Relaxed structures: C2/c LuNbO4(010) on C2/c BiVO4(010)

1 cell of LuNbO4(010) on 1 of BiVO4(010), with [001] along [001]; the film is strained by +4.3% and −3.0% in the plane and −0.3% along its normal. The learned potential PET-MAD placed the film on the substrate, for up to three pairs of terminations. DFT then relaxed up to 6 Å on each side of the interface, with the rest of the substrate held and the rest of the film rigid, and the same atoms of each slab alone.

The interface (8 Bi, 8 Lu, 8 Nb, 64 O and 8 V atoms), relaxed in r2SCAN+rVV10:
96
Lattice="5.1104 0 0 0.0016 5.1177 0 0 0 57.6" pbc="T T F"
O 2.406 1.825 7
O 0.123 3.327 7.029
V 1.275 2.559 7.955
Bi 3.843 5.098 7.986
O 0.452 1.229 8.841
O 2.111 3.873 8.852
O 3.075 1.259 9.798
O 4.592 3.86 9.799
Bi 1.28 0.001 10.701
V 3.83 2.558 10.697
O 5.068 1.871 11.637
O 2.597 3.245 11.642
O 2.556 0.724 12.729
O 0.001 4.394 12.729
V 3.833 0 13.645
Bi 1.278 2.559 13.65
O 4.546 1.271 14.567
O 3.121 3.847 14.567
O 1.991 1.271 15.635
O 0.566 3.847 15.635
V 1.278 0 16.557
Bi 3.834 2.559 16.552
O 0.001 0.724 17.473
O 2.556 4.394 17.473
O 2.555 1.835 18.511
O 0.001 3.282 18.511
Bi 3.833 0 19.432
V 1.278 2.559 19.427
O 0.565 1.288 20.349
O 1.992 3.83 20.349
O 3.12 1.288 21.417
O 4.547 3.829 21.417
Bi 1.278 0 22.334
V 3.834 2.559 22.339
O 0 1.835 23.255
O 2.557 3.282 23.255
O 2.55 0.731 24.285
O 0.009 4.386 24.284
V 3.835 0.001 25.191
Bi 1.28 2.559 25.198
O 4.541 1.265 26.105
O 3.131 3.856 26.107
O 1.982 1.222 27.226
O 0.583 3.898 27.226
Bi 3.838 2.561 28.124
V 1.282 0.001 28.186
O 0.014 0.793 29.1
O 2.552 4.33 29.1
O 2.61 1.704 29.972
O 5.069 3.42 29.971
Lu 3.84 0.004 30.86
Nb 1.285 2.564 30.959
O 0.32 1.218 31.861
O 2.255 3.907 31.862
O 2.866 1.296 32.577
O 4.822 3.827 32.575
Lu 1.288 0.003 33.553
Nb 3.844 2.562 33.559
O 0.029 1.611 34.53
O 2.548 3.512 34.53
O 2.552 0.949 35.243
O 0.025 4.175 35.241
Nb 3.844 0.004 36.226
Lu 1.289 2.563 36.21
O 4.809 1.3 37.19
O 2.879 3.826 37.191
O 2.253 1.3 37.912
O 0.324 3.827 37.911
Nb 1.288 0.004 38.878
Lu 3.844 2.563 38.892
O 5.106 0.949 39.859
O 2.581 4.176 39.86
O 2.579 1.616 40.583
O 5.108 3.507 40.584
Lu 3.844 0.004 41.551
Nb 1.289 2.563 41.567
O 0.323 1.268 42.532
O 2.255 3.859 42.531
O 2.878 1.268 43.252
O 4.809 3.859 43.253
Lu 1.288 0.004 44.234
Nb 3.844 2.563 44.219
O 0.025 1.617 45.201
O 2.551 3.508 45.2
O 2.552 0.954 45.952
O 0.026 4.17 45.952
Nb 3.844 0.005 46.928
Lu 1.29 2.563 46.927
O 4.843 1.274 47.879
O 2.852 3.847 47.873
O 2.321 1.33 48.68
O 0.259 3.796 48.685
Nb 1.285 0.008 49.593
Lu 3.84 2.566 49.563
O 0.108 1.052 50.545
O 2.472 4.088 50.544

The strained slab of C2/c LuNbO4(010) alone (8 Lu, 8 Nb and 32 O atoms), relaxed in r2SCAN+rVV10:
48
Lattice="5.1104 0 0 0.0016 5.1177 0 0 0 34.56" pbc="T T F"
O 2.474 1.527 7.02
O 0.115 3.604 7.019
Lu 3.848 0.006 8.005
Nb 1.294 2.565 7.968
O 0.254 1.228 8.868
O 2.334 3.901 8.868
O 2.849 1.291 9.658
O 4.851 3.837 9.656
Lu 1.293 0.006 10.597
Nb 3.849 2.565 10.609
O 0.037 1.611 11.573
O 2.548 3.517 11.572
O 2.556 0.95 12.302
O 0.028 4.176 12.3
Nb 3.848 0.005 13.285
Lu 1.293 2.564 13.268
O 4.813 1.301 14.249
O 2.883 3.828 14.25
O 2.257 1.301 14.971
O 0.328 3.828 14.97
Nb 1.292 0.006 15.937
Lu 3.848 2.564 15.951
O 5.109 0.95 16.917
O 2.585 4.177 16.919
O 2.583 1.617 17.641
O 0.001 3.509 17.643
Lu 3.847 0.005 18.61
Nb 1.293 2.564 18.626
O 0.327 1.269 19.591
O 2.259 3.86 19.59
O 2.882 1.27 20.311
O 4.813 3.86 20.312
Lu 1.292 0.006 21.292
Nb 3.848 2.564 21.278
O 0.029 1.618 22.26
O 2.555 3.509 22.259
O 2.556 0.955 23.011
O 0.029 4.171 23.011
Nb 3.848 0.006 23.987
Lu 1.293 2.565 23.985
O 4.846 1.276 24.938
O 2.856 3.848 24.932
O 2.325 1.331 25.738
O 0.263 3.797 25.744
Lu 3.844 2.567 26.622
Nb 1.289 0.009 26.652
O 0.112 1.054 27.604
O 2.475 4.089 27.602

The interface (8 Bi, 8 Lu, 8 Nb, 64 O and 8 V atoms), relaxed in r2SCAN+rVV10:
96
Lattice="5.1104 0 0 0.0016 5.1177 0 0 0 57.6" pbc="T T F"
O 2.017 1.145 7.039
O 0.517 3.979 7.044
V 1.276 0.001 7.982
Bi 3.841 2.563 8.015
O 5.075 0.831 8.887
O 2.606 4.291 8.868
O 2.585 1.801 9.827
O 5.09 3.321 9.82
V 1.279 2.558 10.722
Bi 3.837 5.117 10.725
O 0.594 1.327 11.668
O 1.96 3.794 11.662
O 3.12 1.288 12.77
O 4.547 3.829 12.77
Bi 1.278 0 13.687
V 3.834 2.559 13.692
O 0 1.835 14.608
O 2.557 3.282 14.608
O 2.556 0.724 15.647
O 0.001 4.394 15.647
V 3.833 0 16.563
Bi 1.278 2.559 16.568
O 4.546 1.271 17.485
O 3.121 3.847 17.485
O 1.991 1.271 18.552
O 0.566 3.847 18.552
V 1.278 0 19.474
Bi 3.834 2.559 19.469
O 0.001 0.724 20.39
O 2.556 4.394 20.39
O 2.555 1.835 21.429
O 0.001 3.282 21.429
Bi 3.833 0 22.35
V 1.278 2.559 22.345
O 0.565 1.288 23.267
O 1.992 3.83 23.267
O 3.108 1.274 24.313
O 4.558 3.842 24.313
V 3.834 2.558 25.219
Bi 1.279 5.117 25.224
O 5.106 1.852 26.128
O 2.563 3.264 26.129
O 2.628 0.698 27.244
O 5.038 4.415 27.244
Bi 1.279 2.557 28.138
V 3.835 5.116 28.224
O 4.65 1.274 29.117
O 3.019 3.841 29.12
O 2.194 1.265 29.947
O 0.366 3.848 29.948
Lu 3.836 2.555 30.847
Nb 1.283 5.114 30.967
O 0.178 1.235 31.883
O 2.381 3.87 31.884
O 2.789 1.268 32.526
O 4.879 3.835 32.527
Lu 1.279 2.552 33.535
Nb 3.835 5.11 33.47
O 5.107 0.937 34.487
O 2.561 4.167 34.487
O 2.543 1.606 35.2
O 0.015 3.497 35.199
Nb 3.835 2.55 36.183
Lu 1.281 5.109 36.167
O 4.8 1.255 37.147
O 2.87 3.846 37.148
O 2.244 1.255 37.869
O 0.315 3.845 37.868
Nb 1.279 2.55 38.835
Lu 3.835 5.109 38.85
O 5.096 1.606 39.816
O 2.571 3.497 39.817
O 2.569 0.939 40.54
O 5.099 4.165 40.541
Lu 3.835 2.55 41.508
Nb 1.281 5.109 41.524
O 0.314 1.287 42.489
O 2.245 3.814 42.489
O 2.869 1.286 43.209
O 4.8 3.814 43.211
Lu 1.279 2.55 44.191
Nb 3.835 5.109 44.176
O 0.015 0.938 45.158
O 2.542 4.165 45.157
O 2.543 1.601 45.909
O 0.016 3.502 45.909
Nb 3.836 2.55 46.885
Lu 1.281 5.109 46.884
O 4.833 1.28 47.836
O 2.842 3.826 47.83
O 2.312 1.225 48.637
O 0.25 3.877 48.643
Lu 3.832 5.107 49.52
Nb 1.277 2.547 49.55
O 0.099 1.502 50.502
O 2.462 3.584 50.501
